Relaxed point defects in Zn4TeSe3 (R3m)

Each is one defect in a periodic cell, named by the atoms that it adds and removes. Nearby atoms may have rearranged, and its site needn't be the most stable one. Unless it was free, the lattice is the bulk crystal's, which may come from another functional.

One interstitial F atom (FSe24Te8Zn32), relaxed in r2SCAN with the lattice free:
65
Lattice="8.1643 7.0669 -0.0001 8.1643 -7.0669 0.0001 0 16.4897 -13.4237" pbc="T T T"
Zn 8.16 9.422 -13.402
Zn 6.078 12.941 -13.418
Zn 10.201 12.948 -13.391
Zn 4.082 16.485 -13.397
Zn 8.167 16.488 -13.402
Zn 12.246 16.545 -13.403
Zn 6.126 20.015 -13.391
Zn 10.249 20.008 -13.418
Se 8.169 9.416 -10.983
Se 10.194 12.946 -10.975
Se 14.298 12.946 -10.975
Se 2.041 12.973 -10.993
Se 6.122 12.973 -10.993
Se 4.082 16.48 -10.97
Se 8.158 16.483 -10.983
Se 12.246 16.494 -10.973
Zn 6.137 10.62 -10.212
Zn 10.206 10.593 -10.176
Zn 12.246 14.116 -10.213
Zn 6.121 17.66 -10.176
Zn 10.19 17.687 -10.213
Zn 8.167 7.066 -10.147
Zn 4.082 14.123 -10.143
Zn 8.16 14.133 -10.147
Se 4.082 6.967 -7.79
Se 1.954 10.665 -7.79
Se 6.209 10.665 -7.79
Se 12.246 7.005 -7.707
Se 8.096 7.117 -7.71
Se 10.207 10.568 -7.728
Se 14.285 10.568 -7.728
Se 8.232 14.184 -7.71
Zn 8.121 4.769 -6.982
Zn 10.2 8.191 -6.985
Zn 14.292 8.191 -6.985
Zn 12.246 11.724 -6.971
Zn 8.207 11.836 -6.982
Zn 2.226 8.362 -6.884
Zn 5.937 8.362 -6.884
Zn 4.082 11.586 -6.89
F 4.082 9.424 -6.133
Se 6.117 1.196 -4.498
Se 4.082 4.709 -4.488
Se 8.179 4.699 -4.494
Se 10.211 8.262 -4.498
Se 8.148 11.765 -4.494
Se 10.121 1.115 -4.424
Se 12.246 4.816 -4.427
Se 6.207 8.182 -4.424
Zn 12.246 2.354 -4.03
Zn 4.082 2.356 -3.73
Zn 8.142 2.353 -3.711
Zn 2.017 5.847 -3.702
Zn 6.146 5.847 -3.702
Zn 10.19 5.926 -3.71
Zn 14.302 5.926 -3.71
Zn 8.185 9.42 -3.711
Te 12.246 2.355 -1.151
Te 4.082 2.351 -1.053
Te 8.159 -4.707 -1.044
Te 6.129 -1.177 -1.048
Te 10.216 -1.187 -1.034
Te 8.168 2.36 -1.044
Te 6.112 5.88 -1.035
Te 10.199 5.89 -1.048
